Relaxed point defects in ScNiCu2 (R-3m)

Each is one defect in a periodic cell, named by the atoms that it adds and removes. Nearby atoms may have rearranged, and its site needn't be the most stable one. Unless it was free, the lattice is the bulk crystal's, which may come from another functional.

One Sc vacancy (Cu24Ni12Sc11), relaxed in r2SCAN:
47
Lattice="9.6809 0 0 -4.8404 8.3839 0 4.8404 -2.7946 8.0931" pbc="T T T"
Ni 2.38 1.374 0.028
Ni 7.301 1.374 0.028
Ni 4.84 2.795 0.038
Ni 4.84 5.636 0.028
Sc 9.681 0 0.119
Cu 2.429 -0.012 2.016
Cu 7.252 -0.012 2.016
Cu 1.204 2.11 2.016
Cu 3.614 2.086 2.005
Cu 6.067 2.086 2.005
Cu 8.477 2.11 2.016
Cu 0 4.205 2.005
Cu 4.84 4.211 2.005
Cu -1.199 6.282 2.005
Cu 1.199 6.282 2.005
Cu 3.616 6.286 2.016
Cu 6.065 6.286 2.016
Sc 4.84 0.08 3.485
Sc 2.49 4.152 3.485
Sc 7.191 4.152 3.485
Ni 4.84 2.795 4.03
Ni 0 2.896 4.057
Ni -2.332 6.936 4.057
Ni 2.332 6.936 4.057
Sc 2.12 1.224 4.514
Sc 7.56 1.224 4.514
Sc 4.84 5.935 4.514
Sc 0 5.589 4.665
Cu 4.84 1.401 6.031
Cu 3.634 3.491 6.031
Cu 6.047 3.491 6.031
Cu 3.628 -0.676 6.091
Cu 6.053 -0.676 6.091
Cu 1.229 3.48 6.091
Cu 8.452 3.48 6.091
Cu 2.441 5.58 6.091
Cu 7.24 5.58 6.091
Cu 8.47 -0.699 6.175
Cu 10.892 -0.699 6.175
Cu 9.681 1.398 6.175
Ni 4.84 0.008 8.077
Sc 2.452 1.416 8.061
Sc 7.229 1.416 8.061
Ni 4.84 2.795 8.084
Ni 2.427 4.188 8.077
Ni 7.254 4.188 8.077
Sc 4.84 5.553 8.061

One Ni vacancy (Cu24Ni11Sc12), relaxed in r2SCAN:
47
Lattice="9.6809 0 0 -4.8404 8.3839 0 4.8404 -2.7946 8.0931" pbc="T T T"
Sc 9.681 0 0.007
Ni 2.361 1.363 0.006
Ni 7.32 1.363 0.006
Ni 0 5.589 -0.001
Ni 4.84 5.658 0.006
Cu 2.426 0.005 2.009
Cu 7.255 0.005 2.009
Cu 1.217 2.098 2.009
Cu 3.627 2.094 1.961
Cu 6.054 2.094 1.961
Cu 8.464 2.098 2.009
Cu 0 4.2 2.005
Cu 4.84 4.195 1.961
Cu -1.203 6.284 2.005
Cu 1.203 6.284 2.005
Cu 3.632 6.281 2.009
Cu 6.049 6.281 2.009
Sc 4.84 -0.007 3.431
Sc 2.414 4.196 3.431
Sc 7.267 4.196 3.431
Sc 9.681 0 3.457
Ni 7.265 -1.395 4.048
Ni 12.097 -1.395 4.048
Ni 4.84 2.795 4.003
Ni 9.681 2.79 4.048
Sc 2.417 1.396 4.659
Sc 7.263 1.396 4.659
Sc 0 5.589 4.673
Sc 4.84 5.593 4.659
Cu 3.631 -0.687 6.083
Cu 6.05 -0.687 6.083
Cu 8.482 -0.692 6.142
Cu 10.88 -0.692 6.142
Cu 4.84 1.397 6.067
Cu 9.681 1.384 6.142
Cu 1.22 3.488 6.083
Cu 3.63 3.493 6.067
Cu 6.051 3.493 6.067
Cu 8.46 3.488 6.083
Cu 2.43 5.583 6.083
Cu 7.251 5.583 6.083
Ni 4.84 0.016 8.082
Sc 2.44 1.409 8.087
Sc 7.241 1.409 8.087
Ni 2.434 4.184 8.082
Ni 7.247 4.184 8.082
Sc 4.84 5.566 8.087

One Cu vacancy (Cu23Ni12Sc12), relaxed in r2SCAN:
47
Lattice="9.6809 0 0 -4.8404 8.3839 0 4.8404 -2.7946 8.0931" pbc="T T T"
Ni 2.39 1.415 0.032
Ni 7.272 1.402 0.023
Ni 0.052 2.764 0.037
Ni 4.818 2.783 0.012
Sc 7.271 4.186 0.025
Ni 0.002 5.578 0.023
Ni 4.859 5.579 0.014
Ni -2.421 7.012 0.012
Cu 7.267 0.01 2.013
Cu 2.37 0.061 2.012
Cu 3.553 2.109 2.012
Cu 6.053 2.095 2.013
Cu 8.526 2.082 2.014
Cu 0.04 4.151 2.014
Cu 4.834 4.191 2.021
Cu -1.207 6.286 2.013
Cu 1.204 6.277 2.013
Cu 3.634 6.286 2.007
Cu 6.048 6.294 2.021
Sc 4.81 0.018 3.42
Sc 9.699 0.032 3.432
Sc 2.402 4.161 3.432
Sc 7.278 4.182 3.435
Ni 2.423 6.985 4.048
Ni 2.423 -1.359 4.05
Ni 0.016 2.785 4.053
Ni 4.809 2.773 4.05
Sc 7.258 1.379 4.647
Sc 0.015 5.601 4.647
Sc 4.833 5.594 4.639
Sc 2.439 1.387 4.722
Cu 3.649 -0.704 6.119
Cu 6.051 -0.699 6.095
Cu 8.474 -0.696 6.095
Cu 10.885 -0.704 6.11
Cu 4.854 1.384 6.119
Cu 9.683 1.388 6.094
Cu 1.22 3.496 6.094
Cu 3.632 3.501 6.11
Cu 6.057 3.493 6.074
Cu 8.47 3.494 6.097
Cu 2.42 5.586 6.095
Cu 7.264 5.583 6.074
Sc 9.673 -2.79 8.086
Sc 7.281 1.432 8.076
Ni 7.242 4.203 8.085
Sc 9.661 5.554 8.076
